Relaxed structures from a DFT study of these cases:
- an O vacancy near the interface of amorphous Al2O3 on bixbyite In2O3(001)
- an O vacancy with added N near the interface of amorphous Al2O3 on bixbyite In2O3(001)

They can include metastable forms and reference structures, such as a clean host or a free molecule. Learned potentials proposed many of the starting structures, and made any amorphous part.

A periodic cell (Al44In48NO137, charge +4, net moment 1 μB), relaxed in r2SCAN:
230
Lattice="10.1571 0 0 0 10.1571 0 0 0 26.5713" pbc="T T T"
O 6.612 4.118 0.061
O 2.037 4.537 0.149
O 3.851 9.332 0.353
In 0.139 4.943 1.041
In 2.559 7.751 1.026
In 0.154 9.852 1.109
In 7.913 2.723 1.155
In 2.72 2.785 1.199
In 5.257 5.445 1.169
In 7.609 7.727 1.186
In 5.221 0.493 1.317
O 9.275 1.263 2.091
O 1.163 6.427 2.145
O 6.31 9.081 2.135
O 4.215 4.005 2.18
O 3.956 6.771 2.316
O 1.662 9.171 2.413
O 8.771 4.165 2.469
O 6.724 6.306 2.481
O 9.055 8.667 2.475
O 3.629 1.324 2.553
O 6.485 1.736 2.582
O 1.367 3.643 2.598
In 7.803 0.14 3.35
In 2.648 5.235 3.319
In 9.985 2.709 3.686
In 5.488 7.742 3.665
In 0.456 7.763 3.679
In 4.915 2.683 3.754
In 2.642 0.168 4.008
In 7.774 5.236 4.035
O 3.988 8.735 4.739
O 1.344 1.737 4.822
O 6.438 3.688 4.815
O 9.079 6.82 4.797
O 6.767 9.2 4.849
O 8.739 1.295 4.86
O 3.655 4.15 4.88
O 1.718 6.366 4.873
O 9.202 4.054 5.248
O 6.313 6.451 5.218
O 1.239 9.13 5.209
O 4.093 1.353 5.274
In 0.147 0.524 6.214
In 2.687 2.728 6.218
In 7.774 2.721 6.219
In 5.217 4.922 6.221
In 0.147 5.603 6.217
In 2.671 7.795 6.204
In 7.741 7.798 6.203
In 5.226 9.99 6.199
O 6.332 1.391 7.188
O 1.271 4.078 7.202
O 4.108 6.469 7.191
O 9.175 9.148 7.162
O 3.644 9.231 7.537
O 1.713 1.311 7.573
O 9.111 1.762 7.637
O 6.801 4.159 7.56
O 8.733 6.393 7.556
O 1.342 6.845 7.641
O 6.415 8.779 7.629
O 4.024 3.698 7.659
In 7.754 0.204 8.379
In 2.691 5.281 8.408
In 0.496 2.741 8.734
In 4.866 7.829 8.732
In 9.96 7.827 8.721
In 5.582 2.76 8.751
In 2.694 0.21 9.075
In 7.782 5.273 9.079
O 4.023 1.804 9.92
O 9.133 3.703 9.88
O 6.425 6.864 9.851
O 1.336 8.8 9.877
O 8.742 9.274 9.922
O 6.816 1.345 9.952
O 1.726 4.184 9.981
O 3.639 6.424 9.963
O 1.271 1.418 10.343
O 6.378 4.112 10.342
O 9.213 6.476 10.333
O 4.095 9.202 10.326
In 7.769 7.832 11.215
In 0.152 10.049 11.25
In 5.213 0.611 11.25
In 2.669 2.754 11.306
In 7.796 2.755 11.268
In 0.173 4.926 11.275
In 5.252 5.68 11.259
In 2.667 7.856 11.261
O 6.36 9.247 12.134
O 4.131 4.129 12.171
O 9.24 1.445 12.394
O 1.234 6.472 12.388
O 8.774 4.157 12.634
O 9.137 8.799 12.601
O 6.44 1.82 12.709
O 6.768 6.508 12.686
O 4.011 6.967 12.69
O 1.698 9.256 12.671
O 3.641 1.38 12.831
O 1.375 3.695 12.784
In 7.81 0.173 13.344
In 2.739 5.326 13.422
In 4.901 2.832 13.731
In 5.464 8.097 13.689
In 0.438 7.84 13.789
In 10.021 2.773 13.952
In 8.035 5.452 14.037
In 2.566 0.179 14.236
O 3.838 4.231 14.844
O 6.977 9.075 14.83
O 8.911 7.107 14.884
O 4.221 9.308 14.956
O 1.094 1.424 15.143
O 8.726 0.947 15.265
N 6.099 5.541 15.298
O 2.205 6.267 15.323
O 5.341 6.495 15.344
O 6.39 2.763 15.361
O 9.252 4.197 15.352
O 1.156 8.883 15.516
Al 7.994 8.2 15.941
Al 0.035 0.123 16.148
Al 7.276 1.435 16.126
Al 3.074 4.888 16.339
O 1.571 3.862 16.411
O 3.371 1.232 16.521
Al 6.078 4.057 16.494
Al 4.484 10.056 16.526
Al 0.04 4.766 16.739
Al 1.645 7.257 16.697
Al 1.867 2.11 16.82
O 6.11 0.389 16.98
O 9.125 9.049 16.996
O 4.533 3.942 17.242
O 0.08 6.49 17.199
O 6.965 7.537 17.236
O 7.443 4.769 17.425
O 0.632 1.027 17.592
O 7.608 2.099 17.719
O 2.86 6.056 17.744
O 4.308 8.894 17.913
O 1.452 8.369 18.128
Al 7.468 6.263 18.349
O 9.817 4.033 18.404
Al 9.826 8.087 18.403
Al 5.835 8.171 18.519
O 2.316 2.833 18.572
Al 8.127 3.512 18.559
Al 6.585 0.884 18.711
Al 4.056 3.032 18.652
Al 2.871 8.876 18.992
Al 0.75 0.679 19.343
O 4.986 1.665 19.337
O 5.987 6.541 19.305
O 8.751 6.909 19.417
O 6.732 9.384 19.402
Al 1.044 3.651 19.505
Al 3.202 5.898 19.504
O 9.717 9.489 19.637
O 2.487 0.278 19.708
O 6.935 3.884 19.774
O 4.202 4.378 19.779
O 3.351 7.596 20.049
O 7.688 1.346 20.126
O 0.262 2.192 20.227
O 1.765 5.096 20.381
Al 5.887 5.25 20.647
Al 8.208 9.792 20.656
Al 3.955 0.945 20.826
Al 6.568 2.502 20.999
Al 8.487 6.724 21.253
O 4.342 5.949 21.479
O 3.114 2.414 21.559
Al 3.825 4.136 21.634
O 5.574 1.159 21.741
Al 9.307 2.189 21.669
O 7.835 8.344 21.724
O 5.532 3.781 21.842
O 7.191 5.697 21.772
O 3.749 9.518 21.769
Al 3.884 7.655 21.872
O 9.162 0.461 22.042
O 9.884 5.928 21.997
O 7.844 2.97 22.14
Al 1.524 5.821 22.162
O 0.203 3.303 22.607
O 2.278 7.344 22.639
O 1.488 0.84 22.948
Al 1.867 2.669 22.913
O 2.605 4.484 22.883
Al 6.821 4.124 23.159
Al 2.944 10.029 23.219
O 5.183 7.804 23.314
Al 6.93 8.278 23.294
Al 9.709 4.795 23.428
Al 10.144 10.138 23.422
Al 5.698 1.077 23.486
O 0.043 8.466 23.933
O 6.905 9.97 23.995
O 6.186 2.619 24.146
O 4.088 0.824 24.157
O 8.228 4.598 24.25
O 5.847 5.284 24.22
O 0.889 5.68 24.243
O 7.832 7.277 24.421
Al 1.708 7.594 24.482
O 1.761 2.951 24.668
Al 4.872 6.681 24.719
O 2.499 9.201 24.654
O 9.491 1.01 24.779
Al 2.442 4.736 24.983
O 3.152 6.549 25.093
Al 7.895 0.381 25.383
O 4.218 4.214 25.433
Al 7.327 5.682 25.403
Al 9.348 7.73 25.387
Al 0.492 2.157 25.603
Al 5.508 2.943 25.735
Al 3.203 0.351 25.774
O 5.935 6.789 26.234
O 0.883 7.817 26.21
O 8.59 9.158 26.313
O 6.852 1.339 26.414
O 4.229 1.851 26.494
O 9.638 3.207 26.534
O 8.731 6.312 26.535
O 1.573 1.042 26.555

A periodic cell (Al44In48NO137, charge +2, net moment 1 μB), relaxed in r2SCAN:
230
Lattice="10.1571 0 0 0 10.1571 0 0 0 26.5713" pbc="T T T"
O 6.712 4.136 0.063
O 2.134 4.544 0.164
O 3.908 9.361 0.318
In 0.194 4.955 1.004
In 2.641 7.74 0.978
In 0.218 9.812 1.071
In 7.962 2.724 1.169
In 2.76 2.775 1.184
In 5.306 5.413 1.169
In 7.628 7.727 1.177
In 5.267 0.512 1.292
O 9.325 1.239 2.077
O 1.217 6.423 2.114
O 6.333 9.087 2.131
O 4.261 3.987 2.196
O 4.002 6.758 2.307
O 1.722 9.146 2.408
O 3.667 1.311 2.541
O 8.819 4.169 2.475
O 6.761 6.302 2.493
O 9.09 8.655 2.465
O 6.526 1.733 2.586
O 1.406 3.63 2.592
In 7.841 0.122 3.334
In 2.683 5.224 3.302
In 10.014 2.7 3.674
In 0.486 7.744 3.652
In 5.515 7.734 3.657
In 4.935 2.661 3.758
In 2.66 0.15 3.991
In 7.795 5.225 4.035
O 4.003 8.715 4.732
O 8.758 1.285 4.849
O 1.359 1.715 4.813
O 6.452 3.678 4.809
O 9.1 6.812 4.787
O 6.787 9.188 4.837
O 3.665 4.13 4.882
O 1.731 6.345 4.854
O 9.213 4.035 5.245
O 6.321 6.435 5.22
O 1.245 9.114 5.196
O 4.098 1.333 5.267
In 0.15 0.502 6.21
In 2.687 2.707 6.219
In 7.778 2.706 6.215
In 5.221 4.903 6.225
In 0.149 5.59 6.209
In 2.666 7.777 6.194
In 7.748 7.783 6.199
In 5.226 9.967 6.19
O 6.328 1.374 7.167
O 1.26 4.052 7.191
O 4.089 6.443 7.177
O 9.174 9.129 7.161
O 8.723 6.365 7.541
O 3.624 9.217 7.519
O 1.702 1.292 7.568
O 9.104 1.739 7.629
O 6.791 4.13 7.551
O 1.327 6.826 7.626
O 6.401 8.763 7.608
O 4.017 3.675 7.658
In 7.737 0.187 8.377
In 2.667 5.252 8.406
In 0.474 2.716 8.745
In 4.835 7.813 8.717
In 9.937 7.793 8.736
In 5.561 2.715 8.758
In 2.656 0.173 9.083
In 7.752 5.261 9.077
O 6.381 6.838 9.79
O 6.776 1.299 9.944
O 3.991 1.753 9.909
O 9.094 3.677 9.877
O 3.591 6.404 9.947
O 1.304 8.768 9.876
O 8.705 9.244 9.911
O 1.694 4.146 9.968
O 1.217 1.375 10.339
O 6.347 4.085 10.311
O 9.161 6.46 10.325
O 4.064 9.162 10.301
In 5.181 5.629 11.22
In 7.674 7.853 11.2
In 5.167 0.552 11.291
In 2.637 2.696 11.308
In 7.755 2.733 11.277
In 0.132 4.907 11.274
In 2.651 7.839 11.289
In 0.093 10.003 11.279
O 4.098 4.058 12.16
O 6.249 9.178 12.226
O 1.21 6.434 12.348
O 9.135 1.379 12.366
O 6.701 6.464 12.515
O 9.049 8.762 12.621
O 6.38 1.857 12.662
O 8.797 4.151 12.671
O 3.982 6.896 12.694
O 1.637 9.202 12.652
O 3.563 1.289 12.798
O 1.331 3.647 12.753
In 7.656 0.128 13.416
In 2.709 5.274 13.388
In 4.793 2.706 13.796
In 0.355 7.754 13.77
In 9.975 2.689 13.88
In 7.733 5.424 13.947
In 5.449 7.795 13.928
In 2.52 0.074 14.269
O 3.69 4.118 14.826
O 8.908 6.89 14.889
O 6.974 8.935 14.875
O 4.204 9.204 14.972
O 1.054 1.439 15.088
O 8.71 0.98 15.204
O 6.026 6.042 15.193
O 5.818 1.509 15.293
N 7.566 3.709 15.294
O 2.209 6.319 15.253
O 1.081 8.898 15.419
O 9.093 3.853 15.616
Al 7.402 1.953 15.865
Al 8.013 8.062 15.946
Al 10.153 0.151 16.113
Al 4.779 0.301 16.091
O 3.324 1.265 16.295
Al 3.045 4.941 16.275
O 1.454 3.947 16.386
Al 6.29 4.782 16.371
Al 1.868 2.168 16.726
Al 1.677 7.289 16.667
Al 10.074 4.773 16.911
O 9.134 9.037 16.946
O 4.806 4.122 17.107
O 0.116 6.513 17.244
O 7.037 7.571 17.329
O 0.618 1.115 17.546
O 7.676 4.934 17.543
O 5.632 9.97 17.534
O 7.411 2.061 17.622
O 2.903 6.117 17.653
O 1.466 8.546 17.963
Al 9.883 8.163 18.381
O 2.465 2.913 18.452
Al 4.223 3.261 18.542
O 9.823 3.959 18.524
Al 7.598 6.391 18.486
Al 5.88 8.377 18.511
Al 8.067 3.44 18.574
Al 6.534 0.86 18.724
O 4.174 8.094 18.918
Al 0.759 0.74 19.288
Al 3.586 6.343 19.344
Al 2.608 8.769 19.27
O 5.017 1.84 19.364
O 6.148 6.612 19.389
Al 1.17 3.592 19.522
O 8.893 7.021 19.507
O 6.861 9.434 19.564
O 9.768 9.559 19.631
O 2.472 0.302 19.723
O 6.887 3.94 19.75
O 4.251 4.608 19.678
O 7.728 1.494 20.049
O 2.12 7.307 20.137
O 0.344 2.18 20.26
O 1.881 4.783 20.632
Al 5.907 5.327 20.618
Al 8.25 9.886 20.663
Al 3.936 1.04 20.751
Al 6.5 2.592 20.942
O 4.318 6.331 21.2
Al 8.492 6.831 21.294
O 3.086 2.459 21.503
Al 3.641 4.257 21.504
Al 1.516 6.345 21.486
O 5.55 1.222 21.718
Al 9.326 2.304 21.668
O 3.724 9.494 21.744
O 5.435 3.953 21.802
O 7.22 5.749 21.794
O 7.886 8.433 21.808
O 9.977 6.148 21.996
O 9.154 0.565 22.055
O 7.799 3.026 22.095
Al 3.978 7.743 22.186
O 0.228 3.406 22.619
O 2.342 7.324 22.758
Al 1.92 2.803 22.932
O 1.486 0.93 22.959
Al 6.863 4.241 23.099
O 2.836 4.462 23.091
Al 2.93 10.126 23.188
Al 10.151 0.055 23.418
Al 9.903 4.969 23.42
Al 6.985 8.349 23.356
Al 5.716 1.176 23.46
O 5.24 7.832 23.473
O 0.074 8.539 23.947
O 6.907 10.048 24.005
O 4.107 0.881 24.12
O 6.188 2.717 24.129
O 8.342 4.704 24.159
O 5.935 5.351 24.263
O 0.883 5.81 24.512
O 7.882 7.336 24.459
Al 1.731 7.608 24.502
O 2.538 9.243 24.613
O 1.756 2.991 24.703
O 9.501 1.043 24.802
Al 4.929 6.679 24.872
Al 2.491 4.779 24.956
O 3.202 6.672 25.261
Al 7.914 0.413 25.395
Al 7.441 5.699 25.386
Al 9.401 7.773 25.399
Al 0.514 2.175 25.609
O 4.309 4.387 25.607
Al 3.243 0.379 25.744
Al 5.552 3.014 25.736
O 6.036 6.817 26.31
O 0.892 8.008 26.283
O 8.582 9.183 26.319
O 6.88 1.38 26.416
O 4.278 1.884 26.468
O 8.808 6.338 26.546
O 1.62 1.064 26.552
O 9.677 3.221 26.558

A periodic cell (Al44In48NO137, charge +1), relaxed in r2SCAN:
230
Lattice="10.1571 0 0 0 10.1571 0 0 0 26.5713" pbc="T T T"
O 6.5 4.048 0.125
O 1.969 4.534 0.265
O 3.884 9.489 0.344
In 2.682 7.788 0.947
In 7.879 2.711 1.116
In 0.09 4.976 1.074
In 7.601 7.772 1.135
In 0.214 9.85 1.061
In 5.292 0.591 1.244
In 2.707 2.804 1.23
In 5.345 5.448 1.25
O 9.313 1.258 2.091
O 1.197 6.455 2.133
O 6.308 9.114 2.128
O 4.2 4.051 2.228
O 4.004 6.807 2.33
O 1.716 9.183 2.406
O 3.658 1.353 2.541
O 8.738 4.154 2.478
O 6.787 6.358 2.519
O 9.069 8.678 2.462
O 6.501 1.76 2.623
O 1.367 3.649 2.675
In 7.82 0.138 3.314
In 2.649 5.262 3.304
In 0.469 7.775 3.637
In 9.967 2.693 3.672
In 5.508 7.779 3.656
In 4.907 2.692 3.756
In 2.649 0.173 3.979
In 7.778 5.242 4.048
O 3.989 8.742 4.749
O 1.332 1.718 4.827
O 6.425 3.7 4.824
O 9.09 6.829 4.796
O 6.777 9.212 4.848
O 8.726 1.287 4.864
O 3.639 4.155 4.904
O 1.714 6.367 4.873
O 6.3 6.457 5.233
O 1.231 9.126 5.199
O 4.079 1.354 5.275
O 9.188 4.046 5.255
In 0.132 0.509 6.207
In 2.663 2.721 6.213
In 7.755 2.713 6.214
In 5.199 4.918 6.227
In 0.137 5.603 6.203
In 2.649 7.794 6.194
In 7.734 7.797 6.196
In 5.209 9.983 6.189
O 6.31 1.382 7.178
O 1.237 4.061 7.199
O 4.07 6.455 7.187
O 9.162 9.137 7.171
O 8.708 6.374 7.547
O 3.611 9.225 7.531
O 1.687 1.299 7.578
O 9.084 1.746 7.636
O 6.771 4.135 7.56
O 1.314 6.835 7.637
O 6.387 8.773 7.616
O 3.996 3.682 7.671
In 7.725 0.191 8.379
In 2.649 5.257 8.405
In 0.462 2.716 8.745
In 4.824 7.816 8.718
In 9.923 7.796 8.737
In 5.543 2.718 8.759
In 2.641 0.173 9.087
In 7.741 5.26 9.076
O 6.368 6.835 9.793
O 6.761 1.295 9.95
O 3.981 1.746 9.914
O 9.082 3.674 9.882
O 1.291 8.765 9.885
O 8.692 9.244 9.919
O 1.684 4.142 9.973
O 3.579 6.399 9.952
O 1.204 1.371 10.35
O 6.339 4.08 10.316
O 9.15 6.456 10.33
O 4.051 9.156 10.309
In 5.167 5.619 11.219
In 7.665 7.847 11.203
In 5.159 0.542 11.294
In 2.631 2.688 11.311
In 7.742 2.724 11.279
In 0.122 4.9 11.275
In 2.641 7.83 11.293
In 0.084 9.994 11.288
O 4.094 4.042 12.165
O 6.242 9.167 12.232
O 9.119 1.365 12.369
O 1.202 6.421 12.354
O 6.695 6.45 12.511
O 9.043 8.75 12.629
O 6.371 1.845 12.668
O 8.788 4.136 12.668
O 3.976 6.879 12.692
O 1.629 9.186 12.661
O 3.558 1.267 12.796
O 1.321 3.637 12.751
In 7.646 0.111 13.428
In 2.705 5.259 13.388
In 4.784 2.672 13.813
In 0.348 7.739 13.781
In 9.973 2.669 13.875
In 7.721 5.401 13.942
In 5.452 7.768 13.928
In 2.529 0.044 14.279
O 3.664 4.076 14.821
O 8.893 6.87 14.879
O 6.974 8.91 14.887
O 4.207 9.149 14.968
O 1.041 1.405 15.067
O 8.705 0.956 15.21
O 6.02 6.02 15.184
O 5.821 1.45 15.292
N 7.54 3.679 15.29
O 2.215 6.293 15.253
O 1.086 8.87 15.432
O 9.071 3.833 15.583
Al 7.392 1.923 15.869
Al 8.01 8.033 15.963
Al 10.151 0.119 16.11
Al 4.79 0.234 16.095
O 3.323 1.209 16.222
O 1.426 3.902 16.345
Al 3.019 4.896 16.271
Al 6.294 4.777 16.376
Al 1.88 2.125 16.689
Al 1.672 7.24 16.687
Al 10.053 4.743 16.873
O 9.143 9.008 16.952
O 4.817 4.084 17.076
O 0.091 6.477 17.206
O 7.04 7.533 17.343
O 0.649 1.067 17.529
O 7.677 4.914 17.545
O 7.401 2.018 17.624
O 5.608 9.914 17.561
O 2.829 6.037 17.659
O 1.487 8.472 18.012
O 2.506 2.865 18.374
Al 9.9 8.148 18.403
Al 4.26 3.225 18.519
O 9.813 3.901 18.461
Al 7.651 6.374 18.505
Al 8.063 3.404 18.561
Al 5.863 8.296 18.568
Al 6.534 0.813 18.737
O 4.153 7.969 18.933
Al 0.791 0.702 19.277
Al 2.628 8.706 19.345
O 5.031 1.805 19.362
Al 1.184 3.569 19.41
Al 3.362 6.194 19.407
O 6.247 6.629 19.456
O 8.962 6.996 19.51
O 4.332 4.573 19.642
O 6.856 9.406 19.583
O 9.773 9.55 19.619
O 2.499 0.27 19.723
O 6.911 3.901 19.753
O 7.753 1.469 20.061
O 0.382 2.168 20.207
O 1.957 4.875 20.296
O 2.119 7.322 20.297
Al 5.958 5.328 20.626
Al 8.264 9.838 20.678
Al 3.956 1.022 20.765
Al 6.507 2.577 20.958
O 4.302 6.271 21.217
Al 8.6 6.799 21.314
Al 3.706 4.251 21.422
O 3.114 2.487 21.488
Al 9.304 2.267 21.59
O 5.557 1.227 21.736
O 7.342 5.676 21.75
Al 1.696 6.179 21.67
O 5.461 3.954 21.811
O 7.911 8.387 21.814
O 3.755 9.504 21.758
O 9.196 0.538 22.03
O 10.088 6.119 22.022
O 7.793 2.956 22.125
Al 4.017 7.731 22.202
O 0.184 3.404 22.507
O 2.538 4.681 22.726
Al 1.862 2.864 22.831
O 1.516 0.984 22.938
O 2.425 7.372 22.868
Al 6.964 4.243 23.109
Al 2.954 0.002 23.198
Al 0.034 0.084 23.415
Al 9.982 4.956 23.425
Al 6.96 8.312 23.362
Al 5.748 1.197 23.489
O 5.24 7.757 23.494
O 0.128 8.576 23.951
O 6.92 10.038 23.986
O 4.123 0.936 24.116
O 6.184 2.743 24.169
O 8.455 4.678 24.186
O 6.143 5.408 24.174
O 7.97 7.382 24.438
O 1.68 3.157 24.608
O 0.879 5.886 24.569
Al 1.773 7.719 24.55
O 2.507 9.37 24.656
O 9.514 1.071 24.783
Al 4.851 6.375 24.898
Al 2.354 4.883 25.151
O 4.135 4.605 25.326
Al 7.506 5.804 25.276
Al 7.945 0.374 25.38
O 3.156 6.83 25.449
Al 9.465 7.785 25.399
Al 0.485 2.268 25.582
Al 5.29 3.284 25.584
Al 3.24 0.491 25.75
O 6.039 6.755 26.292
O 0.893 8.09 26.323
O 8.625 9.164 26.305
O 4.234 2.024 26.43
O 1.606 1.184 26.532
O 6.955 1.192 26.517
O 8.806 6.356 26.549
O 9.602 3.24 26.56

A periodic cell (Al44In48NO137, charge +1), relaxed in r2SCAN:
230
Lattice="10.1571 0 0 0 10.1571 0 0 0 26.5713" pbc="T T T"
O 6.467 4.022 0.096
O 1.937 4.512 0.271
O 3.845 9.41 0.35
In 2.612 7.74 0.946
In 7.847 2.676 1.105
In 0.055 4.934 1.089
In 7.573 7.729 1.143
In 0.168 9.8 1.067
In 2.679 2.77 1.237
In 5.295 5.433 1.22
In 5.253 0.542 1.251
O 9.287 1.229 2.088
O 1.154 6.426 2.141
O 6.287 9.082 2.124
O 4.173 4.026 2.207
O 3.964 6.786 2.313
O 1.684 9.159 2.403
O 3.638 1.33 2.542
O 8.704 4.125 2.47
O 6.743 6.323 2.501
O 9.04 8.646 2.461
O 6.473 1.736 2.611
O 1.34 3.63 2.668
In 7.804 0.13 3.32
In 2.625 5.248 3.309
In 9.945 2.68 3.68
In 0.46 7.772 3.653
In 5.484 7.767 3.659
In 4.904 2.694 3.752
In 2.633 0.171 3.987
In 7.772 5.244 4.047
O 3.984 8.756 4.74
O 1.333 1.732 4.828
O 6.425 3.703 4.823
O 9.081 6.835 4.796
O 6.764 9.217 4.844
O 8.716 1.293 4.868
O 3.646 4.169 4.887
O 1.716 6.384 4.874
O 9.194 4.063 5.249
O 6.309 6.47 5.22
O 1.224 9.14 5.204
O 4.081 1.37 5.269
In 0.143 0.539 6.224
In 2.676 2.749 6.214
In 7.765 2.74 6.23
In 5.208 4.941 6.226
In 0.142 5.624 6.216
In 2.66 7.821 6.204
In 7.74 7.822 6.203
In 5.222 10.018 6.195
O 6.321 1.422 7.198
O 1.266 4.101 7.19
O 4.101 6.5 7.173
O 9.166 9.172 7.176
O 8.729 6.418 7.548
O 3.632 9.268 7.527
O 1.709 1.34 7.577
O 9.111 1.785 7.641
O 6.8 4.189 7.562
O 1.331 6.873 7.64
O 6.41 8.818 7.614
O 4.023 3.721 7.658
In 7.74 0.24 8.402
In 2.691 5.31 8.411
In 4.857 7.874 8.729
In 9.951 7.855 8.742
In 0.497 2.774 8.752
In 5.585 2.801 8.785
In 2.706 0.261 9.091
In 7.775 5.319 9.094
O 6.433 6.928 9.816
O 4.031 1.844 9.923
O 9.123 3.736 9.871
O 3.641 6.479 9.93
O 1.327 8.851 9.868
O 8.734 9.318 9.936
O 6.814 1.383 9.975
O 1.717 4.218 9.958
O 6.382 4.168 10.342
O 9.204 6.522 10.325
O 4.103 9.26 10.308
O 1.277 1.454 10.35
In 2.665 7.906 11.245
In 7.744 7.905 11.25
In 5.207 0.657 11.333
In 2.696 2.809 11.324
In 7.804 2.808 11.304
In 0.16 4.965 11.288
In 5.273 5.775 11.275
In 0.146 10.096 11.279
O 4.116 4.238 12.111
O 6.303 9.274 12.242
O 1.244 6.517 12.349
O 9.25 1.474 12.431
O 8.783 4.205 12.637
O 6.803 6.588 12.615
O 3.99 7.063 12.644
O 9.144 8.846 12.625
O 6.472 1.902 12.728
O 1.339 3.726 12.711
O 1.697 9.298 12.665
O 3.719 1.484 12.803
In 7.777 0.206 13.384
In 2.769 5.376 13.408
In 5.049 3.116 13.769
In 0.438 7.823 13.802
In 5.462 7.939 13.889
In 10.075 2.806 13.967
In 2.645 0.247 14.133
In 7.916 5.411 14.081
O 3.406 3.924 14.771
N 5.977 4.994 14.784
O 8.899 7.079 14.862
O 6.984 9.092 14.89
O 5.089 6.142 15.061
O 4.205 9.441 15.075
O 1.242 1.44 15.192
O 8.816 0.911 15.281
O 2.117 6.288 15.255
O 9.311 4.178 15.363
O 6.381 2.533 15.521
O 1.176 8.873 15.514
Al 8.02 8.167 15.943
Al 0.103 0.099 16.154
Al 7.361 1.296 16.22
Al 3.141 4.927 16.234
Al 6.096 4.076 16.341
O 1.594 3.923 16.562
Al 0.058 4.785 16.75
Al 1.669 7.275 16.672
Al 4.509 10.149 16.654
O 3.556 1.439 16.939
Al 1.908 2.158 16.869
O 9.145 9.035 17.001
O 6.188 0.267 17.102
O 4.557 4.016 17.168
O 0.095 6.511 17.21
O 6.983 7.492 17.218
O 7.425 4.718 17.395
O 0.691 1.002 17.594
O 2.93 6.145 17.631
O 7.787 1.931 17.809
O 4.322 8.902 17.983
O 1.467 8.375 18.129
Al 7.466 6.209 18.323
O 9.776 4.051 18.404
Al 9.843 8.057 18.395
Al 4.064 2.897 18.465
Al 8.111 3.471 18.504
Al 5.872 8.153 18.496
O 2.304 2.806 18.649
Al 6.665 0.814 18.788
Al 2.878 8.832 19.034
Al 0.772 0.66 19.344
O 5.985 6.5 19.281
O 5.064 1.65 19.388
Al 3.253 5.851 19.363
O 8.75 6.88 19.408
Al 1.008 3.645 19.461
O 6.781 9.303 19.458
O 2.497 0.24 19.748
O 4.192 4.303 19.703
O 9.742 9.449 19.656
O 6.946 3.794 19.755
O 3.321 7.516 20.069
O 7.709 1.261 20.232
O 0.236 2.171 20.203
O 1.72 5.173 20.18
Al 5.903 5.179 20.608
Al 8.238 9.713 20.707
Al 3.974 0.919 20.832
Al 6.53 2.442 20.998
Al 8.513 6.686 21.243
O 4.376 5.889 21.464
Al 9.26 2.13 21.631
O 3.134 2.365 21.589
Al 3.828 4.087 21.565
O 7.266 5.593 21.685
O 5.56 1.115 21.79
O 5.533 3.745 21.829
O 7.827 8.275 21.768
O 3.761 9.47 21.78
Al 1.583 5.873 21.885
Al 3.927 7.594 21.908
O 9.961 5.956 22.007
O 9.205 0.4 22.065
O 7.8 2.865 22.175
O 0.152 3.272 22.558
O 2.464 4.496 22.66
O 2.305 7.292 22.657
Al 1.831 2.708 22.872
O 1.503 0.868 22.97
Al 6.903 4.111 23.134
Al 2.964 10.048 23.211
Al 6.862 8.208 23.332
Al 9.845 4.803 23.443
O 5.134 7.683 23.363
Al 0.03 10.129 23.449
Al 5.712 1.088 23.531
O 0.082 8.448 23.934
O 6.881 9.93 24.004
O 6.085 5.336 24.119
O 4.09 0.837 24.169
O 6.147 2.642 24.2
O 8.355 4.564 24.235
O 0.859 5.745 24.441
O 7.901 7.298 24.416
Al 1.716 7.619 24.473
O 1.675 3.053 24.64
O 2.462 9.251 24.645
O 9.493 0.974 24.802
Al 4.785 6.323 24.773
Al 2.321 4.805 25.159
O 4.088 4.502 25.264
Al 7.404 5.732 25.285
O 3.081 6.705 25.307
Al 7.905 0.296 25.382
Al 9.397 7.703 25.391
Al 0.456 2.182 25.598
Al 5.244 3.209 25.595
Al 3.189 0.401 25.76
O 5.952 6.702 26.227
O 0.85 7.967 26.292
O 8.592 9.089 26.302
O 1.569 1.094 26.542
O 6.93 1.133 26.521
O 4.193 1.958 26.451
O 8.743 6.29 26.536
O 9.586 3.187 26.558
